Relaxed structures from a DFT study of SiCl2OC(CH3)(CHC(CH3)(O)) adsorbed on Ni/Si-terminated NiSi(010) (axes b < a < c)

They can include metastable forms and reference structures, such as a clean host or a free molecule. Learned potentials proposed many of the starting structures, and made any amorphous part.

A slab (C5Cl2H7Ni60O2Si61), relaxed in rev-vdW-DF2 with the first 48 atoms held:
137
Lattice="15.2252 0 0 -4.7476 11.3801 0 0 0 25" pbc="T T F"
Ni 6.304 1.151 6
Ni 13.917 1.151 6
Ni 0.941 2.584 6
Ni 8.554 2.584 6
Si 3.21 2.788 6
Si 10.822 2.788 6
Si -1.292 3.429 6
Si 6.32 3.429 6
Ni 2.184 4.944 6
Ni 9.797 4.944 6
Ni 4.434 6.378 6
Ni 12.046 6.378 6
Si -0.91 6.582 6
Si 6.702 6.582 6
Si 2.2 7.222 6
Si 9.813 7.222 6
Ni -1.936 8.738 6
Ni 5.677 8.738 6
Ni 0.314 10.171 6
Ni 7.926 10.171 6
Si 2.582 10.375 6
Si 10.195 10.375 6
Si -1.92 11.015 6
Si 5.693 11.015 6
Si 4.785 0.365 7.682
Si 12.397 0.365 7.682
Si 0.283 1.005 7.682
Si 7.895 1.005 7.682
Ni 2.552 1.209 7.682
Ni 10.164 1.209 7.682
Ni 4.801 2.643 7.682
Ni 12.414 2.643 7.682
Si 0.665 4.158 7.682
Si 8.277 4.158 7.682
Si 3.775 4.798 7.682
Si 11.388 4.798 7.682
Ni -1.569 5.003 7.682
Ni 6.044 5.003 7.682
Ni 0.681 6.436 7.682
Ni 8.294 6.436 7.682
Si 4.157 7.952 7.682
Si 11.77 7.952 7.682
Si -0.345 8.592 7.682
Si 7.268 8.592 7.682
Ni 1.924 8.796 7.682
Ni 9.537 8.796 7.682
Ni -3.439 10.229 7.682
Ni 4.174 10.229 7.682
Si -1.025 6.659 9.242
Si 2.302 7.13 9.229
Si 2.505 10.46 9.235
Si 10.76 2.865 9.289
Si -1.241 3.355 9.274
Ni 0.252 10.203 9.346
Si 5.787 10.934 9.26
Ni 13.96 1.096 9.383
Ni 6.256 1.183 9.364
Ni 0.975 2.534 9.379
Ni 8.499 2.621 9.408
Si 3.238 2.738 9.401
Si 6.284 3.463 9.395
Ni 2.214 4.878 9.365
Ni 9.742 4.972 9.373
Ni 4.471 6.32 9.356
Ni 11.961 6.403 9.392
Si 6.735 6.533 9.381
Si 9.753 7.255 9.403
Ni 5.713 8.656 9.399
Ni -1.998 8.79 9.355
Ni 7.97 10.122 9.387
Si 10.245 10.328 9.417
Si -1.966 11.083 9.433
Ni 0.65 6.466 10.711
Ni 1.941 8.78 10.705
Ni 4.168 10.203 10.749
Ni 10.187 1.19 10.806
Ni -1.584 4.99 10.807
Si 7.946 0.9 10.934
Ni 12.397 2.669 10.867
Si 0.602 4.199 10.936
Si -0.318 8.551 10.934
Si 12.373 0.401 10.989
Si 11.359 4.751 11.041
Si 4.084 7.893 11.03
Si 4.854 0.347 11.131
Ni 4.782 2.663 11.112
Ni 8.248 6.448 11.135
Si 11.852 7.988 11.133
Si 0.341 1.067 11.151
Si 8.297 4.176 11.173
Si 3.767 4.906 11.151
Ni 6.057 4.965 11.155
Si 7.24 8.607 11.173
Ni 9.547 8.767 11.175
Ni -3.438 10.263 11.191
Ni 2.644 1.184 11.284
Ni 13.792 1.301 12.543
Ni 8.618 2.383 12.495
Ni 1.902 5.175 12.486
Ni 12.226 6.236 12.529
Ni 5.408 8.898 12.548
Ni 0.561 9.912 12.541
Ni 6.486 0.859 12.583
Ni 0.88 2.742 12.588
Si 10.92 2.661 12.64
Si -1.275 3.604 12.639
Si -0.664 6.444 12.63
Si 10.065 7 12.578
Si 1.999 7.493 12.598
Ni -1.746 8.532 12.627
Ni 7.767 10.264 12.599
Si 5.644 11.183 12.639
Si 6.397 3.143 12.71
Ni 9.871 4.751 12.741
Si 6.422 6.756 12.655
Si 2.877 10.2 12.661
Si 9.992 10.574 12.652
Si -1.626 10.771 12.708
Si 3.153 3.111 12.768
Ni 4.148 6.482 12.868
O 5.698 3.546 14.177
C 4.279 3.655 14.372
C 3.873 5.09 14.647
H 2.787 5.208 14.754
Si 7.243 6.389 14.797
Cl 8.662 4.86 15.114
H 4.156 1.716 15.342
C 4.599 6.094 15.267
C 3.913 2.767 15.566
H 2.916 7.411 15.6
O 5.904 5.912 15.656
Cl 8.088 8.049 15.715
H 4.51 8.216 15.654
H 2.838 2.834 15.792
C 3.963 7.295 15.905
H 4.487 3.078 16.454
H 4.011 7.17 17

A slab (C5Cl2H7Ni60O2Si61), relaxed in rev-vdW-DF2 with the first 48 atoms held:
137
Lattice="15.2252 0 0 -4.7476 11.3801 0 0 0 25" pbc="T T F"
Ni 6.304 1.151 6
Ni 13.917 1.151 6
Ni 0.941 2.584 6
Ni 8.554 2.584 6
Si 3.21 2.788 6
Si 10.822 2.788 6
Si -1.292 3.429 6
Si 6.32 3.429 6
Ni 2.184 4.944 6
Ni 9.797 4.944 6
Ni 4.434 6.378 6
Ni 12.046 6.378 6
Si -0.91 6.582 6
Si 6.702 6.582 6
Si 2.2 7.222 6
Si 9.813 7.222 6
Ni -1.936 8.738 6
Ni 5.677 8.738 6
Ni 0.314 10.171 6
Ni 7.926 10.171 6
Si 2.582 10.375 6
Si 10.195 10.375 6
Si -1.92 11.015 6
Si 5.693 11.015 6
Si 4.785 0.365 7.682
Si 12.397 0.365 7.682
Si 0.283 1.005 7.682
Si 7.895 1.005 7.682
Ni 2.552 1.209 7.682
Ni 10.164 1.209 7.682
Ni 4.801 2.643 7.682
Ni 12.414 2.643 7.682
Si 0.665 4.158 7.682
Si 8.277 4.158 7.682
Si 3.775 4.798 7.682
Si 11.388 4.798 7.682
Ni -1.569 5.003 7.682
Ni 6.044 5.003 7.682
Ni 0.681 6.436 7.682
Ni 8.294 6.436 7.682
Si 4.157 7.952 7.682
Si 11.77 7.952 7.682
Si -0.345 8.592 7.682
Si 7.268 8.592 7.682
Ni 1.924 8.796 7.682
Ni 9.537 8.796 7.682
Ni -3.439 10.229 7.682
Ni 4.174 10.229 7.682
Ni 6.28 1.159 9.343
Ni 0.946 2.557 9.346
Si 10.804 2.795 9.335
Si -1.272 3.381 9.323
Si -0.941 6.599 9.33
Si 2.224 7.192 9.322
Ni 7.927 10.157 9.348
Si 2.539 10.399 9.305
Si 10.194 10.376 9.342
Si 5.729 10.984 9.317
Ni 13.92 1.108 9.424
Ni 8.533 2.597 9.36
Si 3.208 2.772 9.354
Si 6.314 3.434 9.354
Ni 2.187 4.919 9.355
Ni 9.778 4.945 9.377
Ni 4.449 6.359 9.351
Ni 12.018 6.388 9.391
Si 6.731 6.587 9.395
Si 9.781 7.21 9.361
Ni -1.95 8.738 9.368
Ni 5.687 8.715 9.374
Ni 0.292 10.169 9.358
Si -1.92 11.024 9.357
Ni 10.152 1.191 10.944
Ni 4.141 10.236 10.913
Si 7.888 0.994 11.005
Ni 12.4 2.608 11.015
Ni 4.786 2.657 11.035
Si 0.68 4.141 11.034
Si 11.416 4.75 11.005
Ni -1.543 4.967 10.951
Ni 0.674 6.423 10.958
Si 4.122 7.952 11.002
Si -0.307 8.565 11.016
Ni 1.947 8.782 10.964
Ni 9.531 8.809 11.006
Ni -3.443 10.26 11.021
Si 12.339 0.305 11.092
Si 4.822 0.38 11.063
Si 0.339 1.026 11.093
Ni 2.592 1.202 11.071
Si 8.262 4.202 11.067
Si 3.775 4.808 11.055
Ni 6.043 4.991 11.05
Si 11.723 7.989 11.07
Si 7.277 8.686 11.126
Ni 8.269 6.509 11.167
Ni 8.537 2.541 12.549
Ni 9.816 4.93 12.55
Ni 12.067 6.308 12.482
Ni -1.911 8.664 12.544
Ni 6.333 1.101 12.599
Ni 13.864 1.141 12.63
Si 10.76 2.846 12.615
Si -1.227 3.414 12.604
Ni 2.133 4.955 12.584
Ni 4.33 6.388 12.591
Si -0.905 6.596 12.637
Si 6.544 6.67 12.644
Ni 5.548 8.766 12.551
Ni 0.38 10.104 12.557
Si 10.074 10.422 12.606
Si -1.757 10.909 12.616
Ni 0.908 2.598 12.658
Si 3.168 2.903 12.679
Si 6.389 3.37 12.685
Si 2.194 7.24 12.673
Si 2.642 10.424 12.673
Si 5.585 11.045 12.655
Si 9.938 7.23 12.773
Ni 7.771 10.228 12.849
O 10.683 9.629 13.97
C 9.837 8.512 14.325
H 7.662 8.18 14.537
C 8.411 8.98 14.534
Si 13.972 1.135 14.846
C 8.023 10.121 15.229
H 11.439 7.523 15.397
Cl 0.678 1.599 15.537
H 5.968 9.508 15.523
C 10.412 7.872 15.584
O 8.934 11.052 15.63
H 6.263 11.262 15.758
Cl 12.708 2.489 15.853
H 9.802 7.009 15.891
C 6.683 10.255 15.892
H 10.431 8.61 16.401
H 6.833 10.107 16.976

A slab (C5Cl2H7Ni60O2Si61), relaxed in rev-vdW-DF2 with the first 48 atoms held:
137
Lattice="15.2252 0 0 -4.7476 11.3801 0 0 0 25" pbc="T T F"
Ni 6.304 1.151 6
Ni 13.917 1.151 6
Ni 0.941 2.584 6
Ni 8.554 2.584 6
Si 3.21 2.788 6
Si 10.822 2.788 6
Si -1.292 3.429 6
Si 6.32 3.429 6
Ni 2.184 4.944 6
Ni 9.797 4.944 6
Ni 4.434 6.378 6
Ni 12.046 6.378 6
Si -0.91 6.582 6
Si 6.702 6.582 6
Si 2.2 7.222 6
Si 9.813 7.222 6
Ni -1.936 8.738 6
Ni 5.677 8.738 6
Ni 0.314 10.171 6
Ni 7.926 10.171 6
Si 2.582 10.375 6
Si 10.195 10.375 6
Si -1.92 11.015 6
Si 5.693 11.015 6
Si 4.785 0.365 7.682
Si 12.397 0.365 7.682
Si 0.283 1.005 7.682
Si 7.895 1.005 7.682
Ni 2.552 1.209 7.682
Ni 10.164 1.209 7.682
Ni 4.801 2.643 7.682
Ni 12.414 2.643 7.682
Si 0.665 4.158 7.682
Si 8.277 4.158 7.682
Si 3.775 4.798 7.682
Si 11.388 4.798 7.682
Ni -1.569 5.003 7.682
Ni 6.044 5.003 7.682
Ni 0.681 6.436 7.682
Ni 8.294 6.436 7.682
Si 4.157 7.952 7.682
Si 11.77 7.952 7.682
Si -0.345 8.592 7.682
Si 7.268 8.592 7.682
Ni 1.924 8.796 7.682
Ni 9.537 8.796 7.682
Ni -3.439 10.229 7.682
Ni 4.174 10.229 7.682
Si 10.747 2.841 9.267
Si -1.22 3.345 9.258
Ni 2.211 4.914 9.345
Si -0.973 6.656 9.275
Si 2.266 7.186 9.291
Ni -1.974 8.76 9.349
Si 2.521 10.415 9.307
Si 5.741 10.946 9.289
Ni 13.931 1.082 9.381
Ni 6.26 1.17 9.365
Ni 0.975 2.538 9.359
Ni 8.5 2.599 9.354
Si 3.234 2.76 9.386
Si 6.278 3.449 9.389
Ni 9.751 4.978 9.359
Ni 4.469 6.351 9.369
Ni 11.993 6.414 9.397
Si 6.749 6.554 9.414
Si 9.783 7.266 9.407
Ni 5.71 8.691 9.39
Ni 7.95 10.125 9.362
Ni 0.255 10.189 9.414
Si 10.207 10.332 9.372
Si -1.944 11.043 9.378
Ni 10.171 1.188 10.836
Ni 12.394 2.634 10.8
Ni -1.552 4.979 10.783
Ni 0.681 6.448 10.828
Si 11.414 4.718 10.944
Ni 1.917 8.779 10.905
Ni 4.152 10.248 10.903
Si 12.35 0.336 11.017
Si 7.909 0.984 10.989
Si 0.628 4.187 10.955
Si 4.115 7.978 10.998
Si -0.375 8.521 11.04
Si 4.766 0.397 11.12
Si 0.275 1.044 11.1
Ni 2.545 1.183 11.141
Ni 4.755 2.671 11.14
Si 8.313 4.174 11.097
Si 3.76 4.843 11.103
Ni 6.059 4.972 11.134
Si 7.336 8.671 11.145
Ni -3.451 10.257 11.056
Ni 8.297 6.467 11.177
Si 11.856 7.985 11.177
Ni 9.615 8.8 11.185
Ni 13.734 1.302 12.501
Ni 8.683 2.464 12.535
Ni 12.174 6.163 12.49
Ni 5.568 8.836 12.525
Ni 0.348 10.067 12.504
Ni 6.361 1.044 12.589
Ni 0.774 2.685 12.575
Si 2.997 2.97 12.637
Si -1.358 3.598 12.634
Ni 9.927 4.748 12.584
Ni 2.001 5.055 12.564
Si -0.749 6.395 12.629
Ni 4.311 6.443 12.595
Si 6.536 6.74 12.642
Si 2.622 10.36 12.63
Si 5.655 11.146 12.646
Si 10.998 2.678 12.651
Si 6.512 3.28 12.665
Si 10.005 7.03 12.695
Si 2.186 7.329 12.67
Ni 7.838 10.272 12.742
Si 10.125 10.625 12.718
Si -1.854 10.81 12.701
Ni -1.802 8.469 12.79
O -4.243 10.647 14.151
C -2.839 10.721 14.42
Si 9.581 7.75 14.869
C -2.29 9.376 14.866
H -1.209 9.363 15.044
H 1.779 1.401 15.061
Cl 8.119 9.277 15.085
C 2.144 0.437 15.447
C -2.974 8.326 15.423
H 12.512 6.199 15.517
O 10.912 8.373 15.627
H 3.217 0.536 15.674
H -1.23 7.134 15.856
C -2.317 7.112 15.996
Cl 8.868 6.207 16.056
H 1.603 0.202 16.379
H -2.555 7.045 17.07

A slab (C5Cl2H7Ni60O2Si61), relaxed in rev-vdW-DF2 with the first 48 atoms held:
137
Lattice="15.2252 0 0 -4.7476 11.3801 0 0 0 25" pbc="T T F"
Ni 6.304 1.151 6
Ni 13.917 1.151 6
Ni 0.941 2.584 6
Ni 8.554 2.584 6
Si 3.21 2.788 6
Si 10.822 2.788 6
Si -1.292 3.429 6
Si 6.32 3.429 6
Ni 2.184 4.944 6
Ni 9.797 4.944 6
Ni 4.434 6.378 6
Ni 12.046 6.378 6
Si -0.91 6.582 6
Si 6.702 6.582 6
Si 2.2 7.222 6
Si 9.813 7.222 6
Ni -1.936 8.738 6
Ni 5.677 8.738 6
Ni 0.314 10.171 6
Ni 7.926 10.171 6
Si 2.582 10.375 6
Si 10.195 10.375 6
Si -1.92 11.015 6
Si 5.693 11.015 6
Si 4.785 0.365 7.682
Si 12.397 0.365 7.682
Si 0.283 1.005 7.682
Si 7.895 1.005 7.682
Ni 2.552 1.209 7.682
Ni 10.164 1.209 7.682
Ni 4.801 2.643 7.682
Ni 12.414 2.643 7.682
Si 0.665 4.158 7.682
Si 8.277 4.158 7.682
Si 3.775 4.798 7.682
Si 11.388 4.798 7.682
Ni -1.569 5.003 7.682
Ni 6.044 5.003 7.682
Ni 0.681 6.436 7.682
Ni 8.294 6.436 7.682
Si 4.157 7.952 7.682
Si 11.77 7.952 7.682
Si -0.345 8.592 7.682
Si 7.268 8.592 7.682
Ni 1.924 8.796 7.682
Ni 9.537 8.796 7.682
Ni -3.439 10.229 7.682
Ni 4.174 10.229 7.682
Ni 6.286 1.148 9.336
Si 3.19 2.789 9.33
Si -1.301 3.388 9.348
Si 6.329 3.418 9.33
Ni 2.175 4.936 9.332
Ni 4.439 6.368 9.337
Si -0.937 6.589 9.338
Si 2.212 7.207 9.327
Si 2.541 10.387 9.305
Si 10.185 10.377 9.341
Si -1.912 11.006 9.342
Ni 13.906 1.116 9.395
Ni 0.931 2.563 9.355
Ni 8.552 2.591 9.378
Si 10.826 2.765 9.369
Ni 9.798 4.932 9.409
Ni 12.022 6.378 9.399
Si 6.723 6.611 9.378
Si 9.788 7.207 9.366
Ni -1.947 8.728 9.364
Ni 5.681 8.735 9.371
Ni 0.298 10.16 9.353
Ni 7.92 10.169 9.356
Si 5.72 11.023 9.361
Ni 4.127 10.221 10.922
Si 4.805 0.381 11.038
Si 7.895 0.994 11.009
Ni 2.594 1.197 11.019
Ni 4.781 2.658 10.98
Si 0.7 4.175 11.012
Si 8.22 4.227 11.038
Si 11.433 4.74 11.047
Si 3.759 4.795 11.023
Ni -1.532 4.973 10.998
Ni 6.016 5.004 10.976
Ni 0.677 6.439 10.973
Si 4.11 7.934 10.998
Si -0.31 8.58 11.026
Ni 1.945 8.781 11
Ni 9.532 8.813 11.021
Ni -3.439 10.245 11.011
Si 12.372 0.315 11.124
Si 0.332 0.984 11.053
Ni 10.17 1.202 11.075
Ni 12.405 2.61 11.097
Ni 8.27 6.52 11.147
Si 11.726 7.988 11.064
Si 7.275 8.667 11.104
Ni 0.978 2.573 12.549
Ni 8.463 2.594 12.517
Ni 9.779 4.948 12.52
Ni 12.057 6.328 12.493
Ni -1.922 8.694 12.545
Ni 5.553 8.694 12.531
Ni 6.302 1.146 12.564
Ni 13.948 1.103 12.647
Si -1.138 3.364 12.581
Ni 2.161 4.923 12.59
Ni 4.337 6.351 12.578
Si -0.919 6.633 12.643
Si 6.557 6.598 12.639
Ni 0.354 10.138 12.559
Si 10.109 10.401 12.632
Si -1.784 10.946 12.612
Si 5.583 10.948 12.636
Si 3.225 2.875 12.679
Si 10.704 2.854 12.697
Si 6.32 3.432 12.675
Si 2.203 7.206 12.687
Si 2.608 10.464 12.673
Si 9.941 7.243 12.776
Ni 7.773 10.177 12.838
O 10.63 9.643 14.055
C 9.797 8.505 14.354
H 7.661 8.063 14.458
C 8.35 8.916 14.505
Si 13.589 1.071 14.772
Cl 11.315 2.419 14.811
C 7.778 10.007 15.155
H 5.809 9.117 15.328
H 11.372 7.514 15.46
C 10.335 7.847 15.62
O 8.498 11.071 15.649
H 5.858 10.876 15.664
C 6.406 9.928 15.765
H 9.726 6.971 15.89
Cl -0.722 2.192 16.258
H 10.316 8.569 16.452
H 6.535 9.734 16.844
